Relaxed structures: In0.375Ga0.625As0.3125P0.6875/In0.5Ga0.5As0.3125P0.6875 on GaAs(001)

Each layer is strained to the substrate's lattice, and an alloy is one quasirandom cell.

A superlattice of the two layers (As15Ga29In19P33), relaxed in r2SCAN:
96
Lattice="7.9917 0 0 0 7.9917 0 0 0 34.4341" pbc="T T T"
Ga 3.99 4.108 0.637
Ga 3.982 7.871 0.609
Ga 0.006 4.075 0.666
In 0.014 7.937 0.687
P 2.013 4.135 1.987
P 5.978 4.117 1.959
P 5.859 7.874 2.046
P 2.134 7.859 2.077
In 2.091 2.026 3.411
In 5.9 2.03 3.4
Ga 2.038 5.97 3.492
Ga 5.949 5.963 3.453
P 7.977 6.001 4.735
As 7.985 1.971 4.899
P 4.007 5.901 4.886
P 4.003 2.097 5.05
Ga 4.002 4.036 6.373
In 7.988 4.074 6.378
In 7.947 7.893 6.429
In 4.034 7.959 6.424
As 2.098 4.026 7.906
As 5.894 4.021 7.912
As 1.992 7.974 8.026
P 5.995 7.969 8.032
Ga 6.004 1.988 9.318
Ga 1.985 2.038 9.356
Ga 2.032 5.965 9.389
Ga 5.96 6.004 9.353
P 7.984 5.896 10.621
P 7.981 2.103 10.666
P 4.004 6 10.727
As 4.005 1.977 10.779
Ga 7.982 4.034 12.067
Ga 4.005 4.07 12.094
In 7.991 7.966 12.083
Ga 3.998 7.896 12.154
P 2.007 4.085 13.395
P 5.986 4.093 13.41
P 2.082 7.884 13.532
P 5.911 7.879 13.543
In 2.069 2.03 14.894
In 5.925 2.035 14.889
Ga 2.019 5.941 14.885
Ga 5.974 5.938 14.909
P 0.014 5.886 16.2
P 3.983 5.951 16.28
As 7.99 2.092 16.429
P 4.001 2.008 16.509
Ga 3.989 4.045 17.74
Ga 4.011 7.92 17.683
Ga 0.016 4.106 17.774
In 7.976 7.872 17.767
P 2.019 4.045 19.126
P 5.981 4.117 19.056
P 5.857 7.854 19.137
As 2.13 7.957 19.234
In 5.957 2.01 20.486
Ga 2.044 2.083 20.507
Ga 5.895 5.958 20.536
Ga 2.083 5.918 20.596
As 7.971 5.996 21.855
As 0.103 1.982 21.951
P 4.006 5.89 21.997
As 3.903 2.094 22.077
In 7.977 4.025 23.526
Ga 4.008 4.064 23.498
In 3.964 7.92 23.541
In 0.048 7.945 23.568
P 5.876 4.008 24.919
P 5.995 0.006 25.04
As 2.11 4.107 25.035
P 2.012 7.879 25.166
In 5.945 2.05 26.519
In 5.962 5.96 26.525
In 2.034 1.997 26.567
Ga 2.038 5.996 26.579
P 0.097 5.885 27.926
P 7.973 2.125 28.034
P 3.906 6 28.039
P 4.007 1.995 28.146
Ga 0.039 4.042 29.416
Ga 3.969 4.025 29.399
Ga 4.001 7.964 29.411
In 7.978 7.965 29.375
P 5.979 4.106 30.681
P 2.026 4.005 30.802
P 5.895 7.885 30.802
As 2.081 0.019 30.915
In 5.96 2.037 32.162
Ga 2.038 2.092 32.244
Ga 2.063 5.928 32.212
Ga 5.914 5.954 32.158
As 7.974 5.91 33.508
P 4 5.964 33.595
As 0.076 2.104 33.68
As 3.927 2.017 33.781
